Relaxed structures from a DFT study of a neutral As atom on Si's site in clean Si(001)-2×1, with its top layer of Sb

They can include metastable forms and reference structures, such as a clean host or a free molecule. Learned potentials proposed many of the starting structures, and made any amorphous part.

A slab (AsH32Sb16Si207, net moment 0.9 μB), relaxed in r2SCAN+rVV10 with the first 64 atoms held:
256
Lattice="15.3748 0 0 0 15.3748 0 0 0 32.5" pbc="T T F"
H 1.133 1.922 6
H 2.711 1.922 6
H 4.977 1.922 6
H 6.554 1.922 6
H 8.82 1.922 6
H 10.398 1.922 6
H 12.664 1.922 6
H 14.242 1.922 6
H 1.133 5.766 6
H 2.711 5.766 6
H 4.977 5.766 6
H 6.554 5.766 6
H 8.82 5.766 6
H 10.398 5.766 6
H 12.664 5.766 6
H 14.242 5.766 6
H 1.133 9.609 6
H 2.711 9.609 6
H 4.977 9.609 6
H 6.554 9.609 6
H 8.82 9.609 6
H 10.398 9.609 6
H 12.664 9.609 6
H 14.242 9.609 6
H 1.133 13.453 6
H 2.711 13.453 6
H 4.977 13.453 6
H 6.554 13.453 6
H 8.82 13.453 6
H 10.398 13.453 6
H 12.664 13.453 6
H 14.242 13.453 6
Si 0 1.922 6.968
Si 3.844 1.922 6.968
Si 7.687 1.922 6.968
Si 11.531 1.922 6.968
Si 0 5.766 6.968
Si 3.844 5.766 6.968
Si 7.687 5.766 6.968
Si 11.531 5.766 6.968
Si 0 9.609 6.968
Si 3.844 9.609 6.968
Si 7.687 9.609 6.968
Si 11.531 9.609 6.968
Si 0 13.453 6.968
Si 3.844 13.453 6.968
Si 7.687 13.453 6.968
Si 11.531 13.453 6.968
Si 0 0 8.327
Si 3.844 0 8.327
Si 7.687 0 8.327
Si 11.531 0 8.327
Si 0 3.844 8.327
Si 3.844 3.844 8.327
Si 7.687 3.844 8.327
Si 11.531 3.844 8.327
Si 0 7.687 8.327
Si 3.844 7.687 8.327
Si 7.687 7.687 8.327
Si 11.531 7.687 8.327
Si 0 11.531 8.327
Si 3.844 11.531 8.327
Si 7.687 11.531 8.327
Si 11.531 11.531 8.327
Si 1.922 0 9.681
Si 5.766 0.001 9.687
Si 9.609 -0.001 9.682
Si 13.453 0 9.687
Si 1.922 3.842 9.682
Si 5.768 3.841 9.689
Si 9.607 3.839 9.682
Si 13.454 3.841 9.687
Si 1.922 7.688 9.683
Si 5.765 7.688 9.684
Si 9.61 7.686 9.679
Si 13.453 7.687 9.689
Si 1.921 11.533 9.681
Si 5.767 11.536 9.687
Si 9.607 11.534 9.684
Si 13.453 11.532 9.688
Si 1.922 1.921 11.039
Si 9.612 1.92 11.041
Si 13.454 1.921 11.05
Si 1.919 5.765 11.037
Si 5.751 5.77 11.046
Si 9.626 5.768 11.033
Si 13.457 5.763 11.047
Si 1.918 9.611 11.036
Si 5.748 9.608 11.042
Si 9.623 9.604 11.036
Si 13.456 9.609 11.048
Si 1.921 13.454 11.039
Si 9.611 13.453 11.042
Si 13.454 13.453 11.049
Si 5.765 1.922 11.052
Si 5.764 13.454 11.052
Si 0.007 1.921 12.404
Si 3.837 1.919 12.404
Si 7.694 1.922 12.401
Si 11.528 1.919 12.404
Si 7.696 5.707 12.364
Si 0.008 5.764 12.404
Si 3.83 5.76 12.404
Si 11.532 5.759 12.403
Si 0.005 9.611 12.404
Si 3.831 9.615 12.403
Si 11.532 9.613 12.405
Si 7.688 9.669 12.363
Si 0.007 13.454 12.404
Si 3.835 13.455 12.404
Si 7.694 13.454 12.401
Si 11.527 13.454 12.404
Si 0.011 0 13.764
Si 3.834 0 13.766
Si 7.698 0 13.77
Si 11.524 -0.001 13.766
Si 0.011 3.842 13.763
Si 3.832 3.84 13.765
Si 7.699 3.833 13.78
Si 11.526 3.839 13.765
Si 0.011 7.687 13.759
Si 3.825 7.688 13.75
As 7.699 7.688 13.766
Si 11.534 7.685 13.751
Si 0.01 11.533 13.762
Si 3.831 11.535 13.765
Si 7.696 11.542 13.779
Si 11.525 11.534 13.765
Si 1.923 0 15.145
Si 5.765 0.001 15.105
Si 13.455 -0.001 15.105
Si 1.921 3.842 15.146
Si 5.762 3.836 15.106
Si 9.615 3.837 15.149
Si 13.457 3.841 15.105
Si 1.923 7.687 15.148
Si 5.708 7.69 15.149
Si 13.455 7.687 15.108
Si 1.919 11.534 15.145
Si 5.761 11.538 15.107
Si 9.614 11.537 15.147
Si 13.456 11.532 15.105
Si 9.613 15.373 15.146
Si 9.675 7.682 15.193
Si 1.923 1.921 16.514
Si 5.767 1.918 16.46
Si 9.612 1.917 16.518
Si 13.455 1.92 16.456
Si 9.609 5.747 16.525
Si 1.924 5.764 16.511
Si 5.774 5.751 16.463
Si 13.455 5.763 16.454
Si 1.923 9.611 16.511
Si 5.771 9.627 16.465
Si 9.605 9.622 16.521
Si 13.454 9.61 16.454
Si 1.922 13.454 16.513
Si 5.766 13.457 16.46
Si 9.61 13.455 16.517
Si 13.454 13.453 16.457
Si 3.875 1.922 17.846
Si 7.659 1.92 17.846
Si 11.565 1.92 17.846
Si 15.346 1.92 17.845
Si 3.874 5.768 17.843
Si 11.569 5.766 17.846
Si 15.347 5.764 17.843
Si 3.871 9.608 17.845
Si 11.565 9.607 17.843
Si 15.345 9.608 17.843
Si 3.873 13.455 17.846
Si 7.658 13.453 17.846
Si 11.564 13.453 17.845
Si 15.346 13.452 17.845
Si 7.66 5.761 17.853
Si 7.658 9.611 17.853
Si 3.887 0.001 19.206
Si 7.646 -0.001 19.209
Si 11.576 -0.001 19.206
Si 15.334 -0.001 19.206
Si 3.891 3.843 19.206
Si 7.649 3.838 19.209
Si 11.578 3.842 19.206
Si 15.335 3.842 19.203
Si 3.89 7.688 19.204
Si 7.646 7.686 19.21
Si 11.574 7.687 19.204
Si 15.334 7.686 19.204
Si 3.889 11.533 19.206
Si 7.646 11.534 19.208
Si 11.574 11.532 19.206
Si 15.334 11.53 19.203
Si 1.923 -0.001 20.477
Si 9.612 -0.001 20.477
Si 1.924 3.844 20.474
Si 9.614 3.841 20.478
Si 1.924 7.686 20.475
Si 9.612 7.686 20.479
Si 1.923 11.53 20.475
Si 9.611 11.531 20.478
Si 5.766 0 20.649
Si 13.454 -0.001 20.649
Si 13.458 3.843 20.648
Si 13.454 7.687 20.648
Si 13.456 11.53 20.647
Si 5.769 3.842 20.651
Si 5.766 7.687 20.651
Si 5.767 11.532 20.651
Si 1.923 1.922 21.801
Si 9.613 1.92 21.803
Si 1.924 5.764 21.8
Si 9.611 5.763 21.802
Si 1.924 9.609 21.8
Si 9.61 9.609 21.802
Si 1.923 13.452 21.801
Si 9.611 13.452 21.802
Si 5.768 1.921 22.043
Si 13.457 1.921 22.041
Si 5.768 5.764 22.043
Si 13.454 5.765 22.041
Si 5.768 9.61 22.043
Si 13.455 9.609 22.041
Si 5.766 13.453 22.043
Si 13.455 13.451 22.041
Si 0.114 1.922 23.265
Si 3.734 1.922 23.263
Si 7.802 1.92 23.265
Si 11.424 1.921 23.264
Si 0.113 5.767 23.263
Si 3.734 5.762 23.263
Si 7.801 5.765 23.265
Si 11.422 5.762 23.264
Si 0.113 9.609 23.263
Si 3.734 9.609 23.263
Si 7.8 9.609 23.265
Si 11.421 9.609 23.263
Si 11.422 13.448 23.263
Si 0.112 13.453 23.264
Si 3.733 13.45 23.264
Si 7.8 13.455 23.265
Sb 0.453 0 24.949
Sb 3.405 -0.001 24.947
Sb 0.442 3.845 24.948
Sb 3.393 3.842 24.949
Sb 8.131 3.843 24.949
Sb 11.083 3.841 24.949
Sb 0.455 7.687 24.947
Sb 3.407 7.686 24.945
Sb 8.141 7.687 24.949
Sb 11.093 7.686 24.946
Sb 0.443 11.531 24.947
Sb 3.393 11.529 24.949
Sb 8.129 11.532 24.948
Sb 11.079 11.529 24.949
Sb 11.098 15.372 24.947
Sb 8.146 0 24.951

A slab (AsH32Sb16Si207, net moment 0.8 μB), relaxed in r2SCAN+rVV10 with the first 64 atoms held:
256
Lattice="15.3748 0 0 0 15.3748 0 0 0 32.5" pbc="T T F"
H 1.133 1.922 6
H 2.711 1.922 6
H 4.977 1.922 6
H 6.554 1.922 6
H 8.82 1.922 6
H 10.398 1.922 6
H 12.664 1.922 6
H 14.242 1.922 6
H 1.133 5.766 6
H 2.711 5.766 6
H 4.977 5.766 6
H 6.554 5.766 6
H 8.82 5.766 6
H 10.398 5.766 6
H 12.664 5.766 6
H 14.242 5.766 6
H 1.133 9.609 6
H 2.711 9.609 6
H 4.977 9.609 6
H 6.554 9.609 6
H 8.82 9.609 6
H 10.398 9.609 6
H 12.664 9.609 6
H 14.242 9.609 6
H 1.133 13.453 6
H 2.711 13.453 6
H 4.977 13.453 6
H 6.554 13.453 6
H 8.82 13.453 6
H 10.398 13.453 6
H 12.664 13.453 6
H 14.242 13.453 6
Si 0 1.922 6.968
Si 3.844 1.922 6.968
Si 7.687 1.922 6.968
Si 11.531 1.922 6.968
Si 0 5.766 6.968
Si 3.844 5.766 6.968
Si 7.687 5.766 6.968
Si 11.531 5.766 6.968
Si 0 9.609 6.968
Si 3.844 9.609 6.968
Si 7.687 9.609 6.968
Si 11.531 9.609 6.968
Si 0 13.453 6.968
Si 3.844 13.453 6.968
Si 7.687 13.453 6.968
Si 11.531 13.453 6.968
Si 0 0 8.327
Si 3.844 0 8.327
Si 7.687 0 8.327
Si 11.531 0 8.327
Si 0 3.844 8.327
Si 3.844 3.844 8.327
Si 7.687 3.844 8.327
Si 11.531 3.844 8.327
Si 0 7.687 8.327
Si 3.844 7.687 8.327
Si 7.687 7.687 8.327
Si 11.531 7.687 8.327
Si 0 11.531 8.327
Si 3.844 11.531 8.327
Si 7.687 11.531 8.327
Si 11.531 11.531 8.327
Si 1.922 0 9.681
Si 5.766 0.001 9.687
Si 9.609 -0.001 9.682
Si 13.453 0 9.687
Si 1.922 3.842 9.682
Si 5.768 3.841 9.689
Si 9.607 3.839 9.682
Si 13.454 3.841 9.687
Si 1.922 7.688 9.683
Si 5.765 7.688 9.684
Si 9.61 7.686 9.679
Si 13.453 7.687 9.689
Si 1.921 11.533 9.681
Si 5.767 11.536 9.687
Si 9.607 11.534 9.684
Si 13.453 11.532 9.688
Si 1.921 1.921 11.039
Si 9.612 1.92 11.042
Si 13.454 1.921 11.05
Si 1.919 5.765 11.037
Si 5.751 5.77 11.046
Si 9.626 5.768 11.033
Si 13.457 5.763 11.047
Si 1.918 9.611 11.036
Si 5.748 9.608 11.042
Si 9.623 9.604 11.036
Si 13.456 9.609 11.048
Si 1.921 13.454 11.039
Si 9.611 13.453 11.042
Si 13.454 13.453 11.049
Si 5.765 1.921 11.052
Si 5.764 13.454 11.052
Si 0.007 1.921 12.404
Si 3.837 1.919 12.404
Si 7.694 1.922 12.401
Si 11.528 1.919 12.405
Si 7.696 5.707 12.364
Si 0.008 5.764 12.404
Si 3.83 5.761 12.404
Si 11.532 5.76 12.403
Si 0.005 9.611 12.404
Si 3.83 9.614 12.403
Si 11.532 9.613 12.405
Si 7.688 9.669 12.363
Si 0.007 13.454 12.404
Si 3.835 13.455 12.404
Si 7.694 13.454 12.401
Si 11.527 13.454 12.404
Si 0.01 0 13.764
Si 3.834 0 13.766
Si 7.698 0 13.77
Si 11.523 -0.001 13.766
Si 0.011 3.842 13.763
Si 3.832 3.84 13.764
Si 7.699 3.833 13.779
Si 11.525 3.839 13.765
Si 0.01 7.687 13.759
Si 3.825 7.688 13.75
As 7.698 7.688 13.766
Si 11.533 7.685 13.751
Si 0.01 11.533 13.762
Si 3.831 11.535 13.765
Si 7.696 11.542 13.779
Si 11.525 11.534 13.765
Si 1.922 0 15.145
Si 5.764 0.001 15.105
Si 13.454 -0.001 15.105
Si 1.921 3.842 15.145
Si 5.762 3.836 15.106
Si 9.615 3.837 15.148
Si 13.457 3.841 15.105
Si 1.922 7.687 15.148
Si 5.707 7.69 15.15
Si 13.455 7.687 15.108
Si 1.92 11.534 15.145
Si 5.761 11.538 15.107
Si 9.614 11.537 15.147
Si 13.456 11.532 15.105
Si 9.612 15.373 15.146
Si 9.674 7.682 15.193
Si 1.923 1.921 16.514
Si 5.767 1.919 16.46
Si 9.612 1.917 16.518
Si 13.455 1.92 16.456
Si 9.608 5.747 16.524
Si 1.924 5.764 16.511
Si 5.774 5.75 16.463
Si 13.455 5.763 16.454
Si 1.922 9.611 16.511
Si 5.77 9.627 16.466
Si 9.605 9.622 16.521
Si 13.454 9.61 16.454
Si 1.922 13.454 16.513
Si 5.765 13.457 16.461
Si 9.61 13.455 16.517
Si 13.454 13.453 16.457
Si 3.875 1.921 17.846
Si 7.659 1.921 17.846
Si 11.565 1.919 17.845
Si 15.346 1.921 17.844
Si 3.874 5.769 17.844
Si 11.568 5.767 17.846
Si 15.347 5.763 17.843
Si 3.871 9.608 17.845
Si 11.565 9.606 17.843
Si 15.345 9.609 17.843
Si 3.873 13.456 17.846
Si 7.658 13.452 17.846
Si 11.563 13.454 17.845
Si 15.345 13.451 17.845
Si 7.66 5.761 17.853
Si 7.658 9.612 17.853
Si 3.888 0.001 19.207
Si 7.647 -0.001 19.207
Si 11.576 0 19.207
Si 15.334 -0.001 19.204
Si 3.89 3.843 19.205
Si 7.648 3.838 19.211
Si 11.576 3.841 19.205
Si 15.334 3.842 19.204
Si 3.89 7.688 19.205
Si 7.647 7.686 19.208
Si 11.574 7.687 19.205
Si 15.335 7.686 19.201
Si 3.888 11.533 19.205
Si 7.645 11.534 19.21
Si 11.573 11.532 19.205
Si 15.333 11.53 19.205
Si 1.922 0 20.476
Si 9.611 -0.001 20.476
Si 1.925 3.844 20.475
Si 9.614 3.841 20.479
Si 1.923 7.687 20.474
Si 9.611 7.686 20.478
Si 1.923 11.531 20.476
Si 9.612 11.531 20.479
Si 5.769 0 20.649
Si 13.457 -0.001 20.648
Si 13.455 3.842 20.648
Si 13.456 7.687 20.647
Si 13.453 11.53 20.647
Si 5.766 3.842 20.651
Si 5.768 7.687 20.651
Si 5.764 11.532 20.651
Si 1.924 1.921 21.801
Si 9.613 1.919 21.803
Si 1.924 5.765 21.8
Si 9.612 5.764 21.802
Si 1.924 9.608 21.8
Si 9.61 9.609 21.802
Si 1.923 13.453 21.801
Si 9.611 13.453 21.802
Si 5.768 1.921 22.043
Si 13.457 1.921 22.041
Si 5.769 5.765 22.043
Si 13.455 5.765 22.04
Si 5.767 9.609 22.043
Si 13.455 9.608 22.04
Si 5.767 13.454 22.043
Si 13.456 13.452 22.04
Si 0.113 1.923 23.264
Si 3.734 1.918 23.264
Si 7.802 1.923 23.265
Si 11.424 1.916 23.265
Si 0.113 5.764 23.262
Si 3.734 5.766 23.263
Si 7.802 5.764 23.265
Si 11.424 5.766 23.263
Si 0.113 9.611 23.262
Si 3.734 9.606 23.264
Si 7.8 9.611 23.265
Si 11.422 9.605 23.263
Si 0.113 13.452 23.264
Si 3.734 13.454 23.264
Si 7.801 13.453 23.265
Si 11.423 13.454 23.263
Sb 0.441 0.001 24.948
Sb 8.13 0 24.949
Sb 0.454 3.844 24.949
Sb 3.407 3.843 24.946
Sb 8.145 3.843 24.95
Sb 11.098 3.841 24.945
Sb 0.441 7.688 24.945
Sb 3.392 7.685 24.949
Sb 8.13 7.688 24.947
Sb 11.082 7.686 24.949
Sb 0.454 11.53 24.948
Sb 3.406 11.53 24.946
Sb 8.143 11.532 24.95
Sb 11.096 11.529 24.945
Sb 3.392 -0.001 24.951
Sb 11.082 15.372 24.951
